Relaxed structures: P-3m1 Pr2O3(0001) on F-43m ZnTe(110)

10 cells of Pr2O3(0001) on 5 of ZnTe(110), with [14-50] along [1-11]; the film is strained by +4.9% and −4.4% in the plane and +0.2% along its normal. The learned potential PET-MAD placed the film on the substrate, for up to three pairs of terminations. DFT then relaxed up to 6 Å on each side of the interface, with the rest of the substrate held and the rest of the film rigid, and the same atoms of each slab alone.

The interface (90 O, 60 Pr, 45 Te and 45 Zn atoms), relaxed in r2SCAN+rVV10:
240
Lattice="-8.606 6.0853 0 -4.303 -12.1707 0 0 0 50.4" pbc="T T F"
Te -6.458 -7.771 7.042
Te -10.761 -1.686 7.042
Te -6.458 -1.685 7.042
Te -2.155 -1.686 7.042
Te -6.458 4.4 7.042
Zn -8.611 -6.551 7.771
Zn -4.308 -6.551 7.771
Zn -8.611 -0.466 7.771
Zn -4.308 -0.466 7.771
Zn -8.611 5.62 7.771
Zn -6.456 -9.112 9.303
Zn -10.759 -3.026 9.303
Zn -6.456 -3.026 9.303
Zn -2.153 -3.026 9.303
Zn -6.456 3.059 9.303
Te -4.306 -10.643 9.408
Te -8.609 -4.557 9.408
Te -4.306 -4.557 9.408
Te -8.609 1.528 9.408
Te -4.306 1.528 9.408
Te -6.454 -7.624 11.511
Te -10.757 -1.538 11.511
Te -6.454 -1.538 11.511
Te -2.151 -1.538 11.511
Te -6.454 4.547 11.511
Zn -8.605 -6.096 11.555
Zn -4.302 -6.096 11.555
Zn -8.605 -0.011 11.555
Zn -4.302 -0.011 11.555
Zn -8.605 6.075 11.555
Te -4.303 -10.649 13.678
Zn -6.454 -9.128 13.678
Te -8.606 -4.564 13.678
Te -4.303 -4.564 13.678
Zn -10.757 -3.043 13.678
Zn -6.454 -3.043 13.678
Zn -2.151 -3.043 13.678
Te -8.606 1.521 13.678
Te -4.303 1.521 13.678
Zn -6.455 3.043 13.678
Te -6.454 -7.607 15.829
Zn -8.606 -6.085 15.829
Zn -4.303 -6.085 15.829
Te -10.757 -1.521 15.829
Te -6.455 -1.521 15.829
Te -2.151 -1.521 15.829
Zn -8.606 0 15.829
Zn -4.303 0 15.829
Zn 0 0 15.829
Te -6.455 4.564 15.829
Te -4.303 -10.649 17.98
Zn -6.454 -9.128 17.98
Te -8.606 -4.564 17.98
Te -4.303 -4.564 17.98
Zn -10.757 -3.043 17.98
Zn -6.454 -3.043 17.98
Zn -2.151 -3.043 17.98
Te -8.606 1.521 17.98
Te -4.303 1.521 17.98
Zn -6.455 3.043 17.98
Te -10.716 -7.625 20.129
Te -6.432 -7.575 20.115
Te -2.144 -1.563 20.127
Te -10.781 -1.488 20.095
Te -6.471 -1.466 20.098
Zn -4.278 -0.039 20.1
Zn -8.595 6.013 20.094
Zn -8.586 -6.034 20.16
Zn -4.308 -6.015 20.185
Zn -8.629 0.048 20.187
Zn -6.368 -9.227 22.134
Te -8.538 -4.351 22.245
Zn -10.876 -3.077 22.174
Te -4.235 1.488 22.237
Zn -6.45 2.917 22.208
Te -4.289 -10.809 22.299
Te -4.366 -4.449 22.328
Zn -2.126 -3.044 22.303
Zn -6.377 -2.745 22.383
Te -8.634 1.466 22.418
Zn -8.463 -6.42 23.715
Te -10.537 -7.732 24.327
Te -11.12 -1.598 24.265
Te -6.436 -7.842 24.373
Zn -4.564 -5.929 24.485
Te -2.065 -1.664 24.53
Te -6.38 -1.249 24.548
Zn -3.983 0.248 24.516
Zn -8.4 5.916 24.455
Zn -8.972 -0.169 24.566
O -4.945 -5.045 26.186
O -3.437 1.129 26.176
O -12.34 -5.755 26.322
O -9.583 0.245 26.387
O -6.896 2.444 26.699
O -8.857 -3.586 26.785
Pr -5.444 -10.394 27.058
O -8.314 -6.998 27.195
Pr -10.031 -5.517 27.156
Pr -6.54 -3.358 27.209
Pr -4.683 2.916 27.191
Pr -2.841 -4.474 27.259
Pr -8.363 4.057 27.286
Pr -10.469 -1.979 27.414
Pr -6.007 -6.866 27.468
Pr -7.571 0.457 27.544
O -4.27 -8.482 27.637
Pr -3.697 -0.804 27.628
O -1.98 -2.389 27.814
O -5.996 -1.216 27.876
O -4.42 -3.206 28.527
O -6.884 -8.939 28.585
O -1.649 0.208 28.635
O -10.877 -7.403 28.674
O -3.129 -6.16 28.843
O -6.869 -5.105 28.84
O -10.837 -4.012 28.895
O -8.689 -1.373 28.885
O -5.065 1.216 28.894
O -8.717 2.06 28.963
Pr -3.988 -8.31 30.251
Pr -7.924 -7.033 30.33
Pr -4.919 -4.632 30.344
Pr -8.828 -3.38 30.339
Pr -1.845 -2.235 30.296
Pr -5.842 -0.961 30.339
Pr -2.855 1.526 30.322
Pr -11.777 -5.785 30.368
Pr -9.697 0.252 30.395
Pr -6.688 2.696 30.356
O -3.574 -0.714 30.773
O -4.851 -10.334 30.947
O -5.676 -6.828 30.875
O -9.54 -5.539 30.996
O -2.68 -4.214 31.026
O -6.572 -3.049 30.978
O -7.396 0.566 31.014
O -4.458 3.13 31.021
O -8.315 4.289 31.005
O -10.473 -1.898 31.059
O -4.039 -8.221 32.773
O -7.912 -7.004 32.773
O -11.784 -5.787 32.773
O -4.9 -4.57 32.773
O -8.772 -3.353 32.773
O -1.888 -2.135 32.773
O -5.76 -0.918 32.773
O -9.633 0.299 32.773
O -2.748 1.516 32.773
O -6.621 2.733 32.773
Pr -4.826 -10.329 33.414
Pr -5.686 -6.678 33.414
Pr -9.559 -5.461 33.414
Pr -2.674 -4.244 33.414
Pr -6.547 -3.027 33.414
Pr -10.419 -1.81 33.414
Pr -3.535 -0.593 33.414
Pr -7.407 0.624 33.414
Pr -4.395 3.058 33.414
Pr -8.268 4.276 33.414
O -6.354 -8.656 34.916
O -10.227 -7.439 34.916
O -3.342 -6.222 34.916
O -7.215 -5.005 34.916
O -11.088 -3.788 34.916
O -4.203 -2.571 34.916
O -8.075 -1.354 34.916
O -1.191 -0.137 34.916
O -5.063 1.08 34.916
O -8.936 2.297 34.916
Pr -4.015 -8.201 36.413
Pr -7.888 -6.984 36.413
Pr -11.76 -5.767 36.413
Pr -4.876 -4.55 36.413
Pr -8.748 -3.333 36.413
Pr -1.864 -2.116 36.413
Pr -5.736 -0.899 36.413
Pr -9.609 0.318 36.413
Pr -2.724 1.535 36.413
Pr -6.597 2.752 36.413
O -4.8 -10.31 37.058
O -5.66 -6.659 37.058
O -9.533 -5.442 37.058
O -2.648 -4.225 37.058
O -6.521 -3.008 37.058
O -10.394 -1.79 37.058
O -3.509 -0.573 37.058
O -7.382 0.644 37.058
O -4.37 3.078 37.058
O -8.242 4.295 37.058
O -4.002 -8.177 38.85
O -7.874 -6.96 38.85
O -11.747 -5.743 38.85
O -4.862 -4.526 38.85
O -8.735 -3.309 38.85
O -1.85 -2.092 38.85
O -5.723 -0.875 38.85
O -9.596 0.342 38.85
O -2.711 1.56 38.85
O -6.584 2.777 38.85
Pr -4.782 -10.285 39.527
Pr -8.654 -9.068 39.527
Pr -5.642 -6.634 39.527
Pr -9.515 -5.417 39.527
Pr -2.63 -4.2 39.527
Pr -6.503 -2.983 39.527
Pr -10.376 -1.766 39.527
Pr -3.491 -0.549 39.527
Pr -7.364 0.668 39.527
Pr -8.224 4.319 39.527
O -6.273 -8.569 41.054
O -10.146 -7.352 41.054
O -3.261 -6.135 41.054
O -7.133 -4.918 41.054
O -11.006 -3.701 41.054
O -4.121 -2.484 41.054
O -7.994 -1.267 41.054
O -1.109 -0.049 41.054
O -4.982 1.168 41.054
O -8.855 2.385 41.054
Pr -3.808 -8.011 42.639
Pr -7.68 -6.794 42.639
Pr -11.553 -5.577 42.639
Pr -4.668 -4.36 42.639
Pr -8.541 -3.142 42.639
Pr -1.656 -1.925 42.639
Pr -5.529 -0.708 42.639
Pr -9.402 0.509 42.639
Pr -2.517 1.726 42.639
Pr -6.39 2.943 42.639
O -4.591 -10.112 43.272
O -8.464 -8.895 43.272
O -5.452 -6.461 43.272
O -9.324 -5.244 43.272
O -2.44 -4.027 43.272
O -6.312 -2.81 43.272
O -10.185 -1.592 43.272
O -3.3 -0.375 43.272
O -7.173 0.842 43.272
O -8.033 4.493 43.272

The strained slab of P-3m1 Pr2O3(0001) alone (90 O and 60 Pr atoms), relaxed in r2SCAN+rVV10:
150
Lattice="-8.606 6.0853 0 -4.303 -12.1707 0 0 0 30.24" pbc="T T F"
O -8.135 -7.213 6.809
O -8.995 -3.561 6.81
O -2.11 -2.346 6.81
O -9.854 0.09 6.812
O -2.972 1.306 6.81
O -4.287 -8.414 7.117
O -12.032 -5.979 7.122
O -5.147 -4.763 7.119
O -6.007 -1.112 7.118
O -6.868 2.541 7.109
Pr -5.134 -10.528 7.575
Pr -5.994 -6.878 7.573
Pr -9.72 -5.655 7.573
Pr -2.837 -4.438 7.573
Pr -6.854 -3.226 7.574
Pr -10.582 -2.004 7.572
Pr -3.695 -0.788 7.572
Pr -7.713 0.425 7.573
Pr -4.559 2.864 7.571
Pr -8.572 4.074 7.572
O -6.669 -8.8 9.028
O -7.533 -5.15 9.026
O -8.388 -1.498 9.029
O -1.51 -0.279 9.028
O -9.245 2.155 9.029
O -10.137 -7.528 9.19
O -3.251 -6.309 9.192
O -10.997 -3.872 9.193
O -4.111 -2.659 9.191
O -4.978 0.995 9.191
Pr -4.008 -8.265 10.608
Pr -7.978 -7.067 10.619
Pr -11.754 -5.831 10.608
Pr -4.868 -4.614 10.608
Pr -8.839 -3.415 10.619
Pr -1.954 -2.197 10.619
Pr -5.731 -0.963 10.608
Pr -9.698 0.236 10.619
Pr -2.815 1.454 10.619
Pr -6.591 2.688 10.609
O -4.827 -10.382 11.185
O -5.688 -6.73 11.185
O -6.548 -3.08 11.185
O -7.409 0.571 11.188
O -8.27 4.224 11.187
O -9.584 -5.513 11.323
O -2.698 -4.295 11.323
O -10.443 -1.861 11.323
O -3.56 -0.644 11.323
O -4.42 3.007 11.323
O -4.032 -8.232 13.034
O -7.905 -7.015 13.034
O -11.777 -5.798 13.034
O -4.893 -4.581 13.034
O -8.765 -3.364 13.034
O -1.881 -2.147 13.034
O -5.753 -0.93 13.034
O -9.626 0.287 13.034
O -2.741 1.504 13.034
O -6.614 2.721 13.034
Pr -4.819 -10.341 13.675
Pr -5.679 -6.689 13.675
Pr -9.552 -5.472 13.675
Pr -2.667 -4.255 13.675
Pr -6.54 -3.038 13.675
Pr -10.412 -1.821 13.675
Pr -3.528 -0.604 13.675
Pr -7.401 0.613 13.675
Pr -4.388 3.047 13.675
Pr -8.261 4.264 13.675
O -6.347 -8.667 15.177
O -10.22 -7.45 15.177
O -3.335 -6.233 15.177
O -7.208 -5.016 15.177
O -11.081 -3.799 15.177
O -4.196 -2.582 15.177
O -8.068 -1.365 15.177
O -1.184 -0.148 15.177
O -5.056 1.069 15.177
O -8.929 2.286 15.177
Pr -4.008 -8.213 16.674
Pr -7.881 -6.996 16.674
Pr -11.754 -5.779 16.674
Pr -4.869 -4.561 16.674
Pr -8.741 -3.344 16.674
Pr -1.857 -2.127 16.674
Pr -5.729 -0.91 16.674
Pr -9.602 0.307 16.674
Pr -2.717 1.524 16.674
Pr -6.59 2.741 16.674
O -4.793 -10.321 17.318
O -5.653 -6.67 17.318
O -9.526 -5.453 17.318
O -2.641 -4.236 17.318
O -6.514 -3.019 17.318
O -10.387 -1.802 17.318
O -3.502 -0.585 17.318
O -7.375 0.632 17.318
O -4.363 3.067 17.318
O -8.235 4.284 17.318
O -3.995 -8.188 19.111
O -7.867 -6.971 19.111
O -11.74 -5.754 19.111
O -4.855 -4.537 19.111
O -8.728 -3.32 19.111
O -1.843 -2.103 19.111
O -5.716 -0.886 19.111
O -9.589 0.331 19.111
O -2.704 1.548 19.111
O -6.577 2.765 19.111
Pr -4.775 -10.297 19.788
Pr -8.648 -9.08 19.788
Pr -5.635 -6.646 19.788
Pr -9.508 -5.429 19.788
Pr -2.623 -4.211 19.788
Pr -6.496 -2.994 19.788
Pr -10.369 -1.777 19.788
Pr -3.484 -0.56 19.788
Pr -7.357 0.657 19.788
Pr -8.217 4.308 19.788
O -6.266 -8.58 21.315
O -10.139 -7.363 21.315
O -3.254 -6.146 21.315
O -7.126 -4.929 21.315
O -10.999 -3.712 21.315
O -4.114 -2.495 21.315
O -7.987 -1.278 21.315
O -1.102 -0.061 21.315
O -4.975 1.156 21.315
O -8.848 2.373 21.315
Pr -3.801 -8.022 22.9
Pr -7.673 -6.805 22.9
Pr -11.546 -5.588 22.9
Pr -4.661 -4.371 22.9
Pr -8.534 -3.154 22.9
Pr -1.649 -1.937 22.9
Pr -5.522 -0.72 22.9
Pr -9.395 0.497 22.9
Pr -2.51 1.715 22.9
Pr -6.383 2.932 22.9
O -4.584 -10.123 23.533
O -8.457 -8.906 23.533
O -5.445 -6.472 23.533
O -9.317 -5.255 23.533
O -2.433 -4.038 23.533
O -6.305 -2.821 23.533
O -10.178 -1.604 23.533
O -3.293 -0.387 23.533
O -7.166 0.83 23.533
O -8.026 4.482 23.533
